Relaxed structures: Pt2SnSi2

In Pt2SnSi2, every Sn atom was replaced by Ge or Pb. Each began in the structure of Pt2SnSi2, and the atoms and the lattice relaxed within its symmetry.

Pt2SnSi2 (P63/mmc), relaxed in PBEsol (GPAW):
{"group": "P6_3/mmc", "cell": {"a": 4.052, "c": 12.317}, "sites": [["Pt", "4f", "1/3", "2/3", 0.1301], ["Si", "4f", "1/3", "2/3", 0.5654], ["Sn", "2b", 0, 0, 0.25]]}

Pt2SnSi2 (P63/mmc), relaxed in LDA (our DFT code):
{"group": "P6_3/mmc", "cell": {"a": 4.024, "c": 12.239}, "sites": [["Pt", "4f", "1/3", "2/3", 0.1295], ["Si", "4f", "1/3", "2/3", 0.5656], ["Sn", "2b", 0, 0, 0.25]]}

Pt2SnSi2 (P63/mmc), relaxed in BEEF-vdW (VASP):
{"group": "P6_3/mmc", "cell": {"a": 4.105, "c": 12.548}, "sites": [["Pt", "4f", "1/3", "2/3", 0.128], ["Si", "4f", "1/3", "2/3", 0.5649], ["Sn", "2b", 0, 0, 0.25]]}

Pt2SnSi2 (P63/mmc), relaxed in r2SCAN+SOC (our DFT code):
{"group": "P6_3/mmc", "cell": {"a": 4.051, "c": 12.365}, "sites": [["Pt", "4f", "1/3", "2/3", 0.1291], ["Si", "4f", "1/3", "2/3", 0.5643], ["Sn", "2b", 0, 0, 0.25]]}

Pt2SnSi2 (P63/mmc), relaxed in HSE06 (our DFT code):
{"group": "P6_3/mmc", "cell": {"a": 4.048, "c": 12.325}, "sites": [["Pt", "4f", "1/3", "2/3", 0.1296], ["Si", "4f", "1/3", "2/3", 0.5644], ["Sn", "2b", 0, 0, 0.25]]}

Pt2SnSi2 (P63/mmc), relaxed in HSE03+SOC (our DFT code):
{"group": "P6_3/mmc", "cell": {"a": 4.046, "c": 12.332}, "sites": [["Pt", "4f", "1/3", "2/3", 0.1295], ["Si", "4f", "1/3", "2/3", 0.5643], ["Sn", "2b", 0, 0, 0.25]]}

Pt2GeSi2 (P63/mmc), relaxed in PBEsol (GPAW):
{"group": "P6_3/mmc", "cell": {"a": 3.958, "c": 12.07}, "sites": [["Ge", "2b", 0, 0, 0.25], ["Pt", "4f", "1/3", "2/3", 0.1349], ["Si", "4f", "1/3", "2/3", 0.566]]}

Pt2GeSi2 (P63/mmc), relaxed in LDA (our DFT code):
{"group": "P6_3/mmc", "cell": {"a": 3.931, "c": 11.981}, "sites": [["Ge", "2b", 0, 0, 0.25], ["Pt", "4f", "1/3", "2/3", 0.1345], ["Si", "4f", "1/3", "2/3", 0.5661]]}

Pt2GeSi2 (P63/mmc), relaxed in BEEF-vdW (VASP):
{"group": "P6_3/mmc", "cell": {"a": 4.007, "c": 12.272}, "sites": [["Ge", "2b", 0, 0, 0.25], ["Pt", "4f", "1/3", "2/3", 0.1333], ["Si", "4f", "1/3", "2/3", 0.5654]]}

Pt2GeSi2 (P63/mmc), relaxed in r2SCAN+SOC (our DFT code):
{"group": "P6_3/mmc", "cell": {"a": 3.954, "c": 12.101}, "sites": [["Ge", "2b", 0, 0, 0.25], ["Pt", "4f", "1/3", "2/3", 0.1341], ["Si", "4f", "1/3", "2/3", 0.5649]]}

Pt2GeSi2 (P63/mmc), relaxed in HSE06 (our DFT code):
{"group": "P6_3/mmc", "cell": {"a": 3.948, "c": 12.068}, "sites": [["Ge", "2b", 0, 0, 0.25], ["Pt", "4f", "1/3", "2/3", 0.1345], ["Si", "4f", "1/3", "2/3", 0.565]]}

Pt2GeSi2 (P63/mmc), relaxed in HSE03+SOC (our DFT code):
{"group": "P6_3/mmc", "cell": {"a": 3.949, "c": 12.074}, "sites": [["Ge", "2b", 0, 0, 0.25], ["Pt", "4f", "1/3", "2/3", 0.1344], ["Si", "4f", "1/3", "2/3", 0.5651]]}

Pt2PbSi2 (P63/mmc), relaxed in PBEsol (GPAW):
{"group": "P6_3/mmc", "cell": {"a": 4.066, "c": 12.816}, "sites": [["Pb", "2b", 0, 0, 0.25], ["Pt", "4f", "1/3", "2/3", 0.1224], ["Si", "4f", "1/3", "2/3", 0.565]]}

Pt2PbSi2 (P63/mmc), relaxed in LDA (our DFT code):
{"group": "P6_3/mmc", "cell": {"a": 4.033, "c": 12.763}, "sites": [["Pb", "2b", 0, 0, 0.25], ["Pt", "4f", "1/3", "2/3", 0.1215], ["Si", "4f", "1/3", "2/3", 0.565]]}

Pt2PbSi2 (P63/mmc), relaxed in BEEF-vdW (VASP):
{"group": "P6_3/mmc", "cell": {"a": 4.1, "c": 13.696}, "sites": [["Pb", "2b", 0, 0, 0.25], ["Pt", "4f", "1/3", "2/3", 0.1121], ["Si", "4f", "1/3", "2/3", 0.5641]]}

Pt2PbSi2 (P63/mmc), relaxed in r2SCAN+SOC (our DFT code):
{"group": "P6_3/mmc", "cell": {"a": 4.058, "c": 12.949}, "sites": [["Pb", "2b", 0, 0, 0.25], ["Pt", "4f", "1/3", "2/3", 0.1207], ["Si", "4f", "1/3", "2/3", 0.5635]]}

Pt2PbSi2 (P63/mmc), relaxed in HSE06 (our DFT code):
{"group": "P6_3/mmc", "cell": {"a": 4.066, "c": 12.815}, "sites": [["Pb", "2b", 0, 0, 0.25], ["Pt", "4f", "1/3", "2/3", 0.1219], ["Si", "4f", "1/3", "2/3", 0.5641]]}

Pt2PbSi2 (P63/mmc), relaxed in HSE03+SOC (our DFT code):
{"group": "P6_3/mmc", "cell": {"a": 4.066, "c": 12.763}, "sites": [["Pb", "2b", 0, 0, 0.25], ["Pt", "4f", "1/3", "2/3", 0.1229], ["Si", "4f", "1/3", "2/3", 0.5638]]}

Pt2GeSi2 (P63/mmc), held on the lattice of Pt2SnSi2, relaxed in r2SCAN (our DFT code):
{"group": "P6_3/mmc", "cell": {"a": 4.057, "c": 12.368}, "sites": [["Ge", "2b", 0, 0, 0.25], ["Pt", "4f", "1/3", "2/3", 0.1324], ["Si", "4f", "1/3", "2/3", 0.5655]]}

Pt2GeSi2 (P63/mmc), held on the lattice of Pt2SnSi2, relaxed in PBEsol (GPAW):
{"group": "P6_3/mmc", "cell": {"a": 4.052, "c": 12.32}, "sites": [["Ge", "2b", 0, 0, 0.25], ["Pt", "4f", "1/3", "2/3", 0.1337], ["Si", "4f", "1/3", "2/3", 0.5667]]}

Pt2GeSi2 (P63/mmc), held on the lattice of Pt2SnSi2, relaxed in LDA (our DFT code):
{"group": "P6_3/mmc", "cell": {"a": 4.024, "c": 12.239}, "sites": [["Ge", "2b", 0, 0, 0.25], ["Pt", "4f", "1/3", "2/3", 0.1333], ["Si", "4f", "1/3", "2/3", 0.5669]]}

Pt2GeSi2 (P63/mmc), held on the lattice of Pt2SnSi2, relaxed in BEEF-vdW (VASP):
{"group": "P6_3/mmc", "cell": {"a": 4.105, "c": 12.549}, "sites": [["Ge", "2b", 0, 0, 0.25], ["Pt", "4f", "1/3", "2/3", 0.1315], ["Si", "4f", "1/3", "2/3", 0.5658]]}

Pt2GeSi2 (P63/mmc), held on the lattice of Pt2SnSi2, relaxed in r2SCAN+SOC (our DFT code):
{"group": "P6_3/mmc", "cell": {"a": 4.051, "c": 12.365}, "sites": [["Ge", "2b", 0, 0, 0.25], ["Pt", "4f", "1/3", "2/3", 0.1325], ["Si", "4f", "1/3", "2/3", 0.5653]]}

Pt2GeSi2 (P63/mmc), held on the lattice of Pt2SnSi2, relaxed in HSE06 (our DFT code):
{"group": "P6_3/mmc", "cell": {"a": 4.047, "c": 12.325}, "sites": [["Ge", "2b", 0, 0, 0.25], ["Pt", "4f", "1/3", "2/3", 0.133], ["Si", "4f", "1/3", "2/3", 0.5654]]}

Pt2GeSi2 (P63/mmc), held on the lattice of Pt2SnSi2, relaxed in HSE03+SOC (our DFT code):
{"group": "P6_3/mmc", "cell": {"a": 4.046, "c": 12.332}, "sites": [["Ge", "2b", 0, 0, 0.25], ["Pt", "4f", "1/3", "2/3", 0.133], ["Si", "4f", "1/3", "2/3", 0.5655]]}
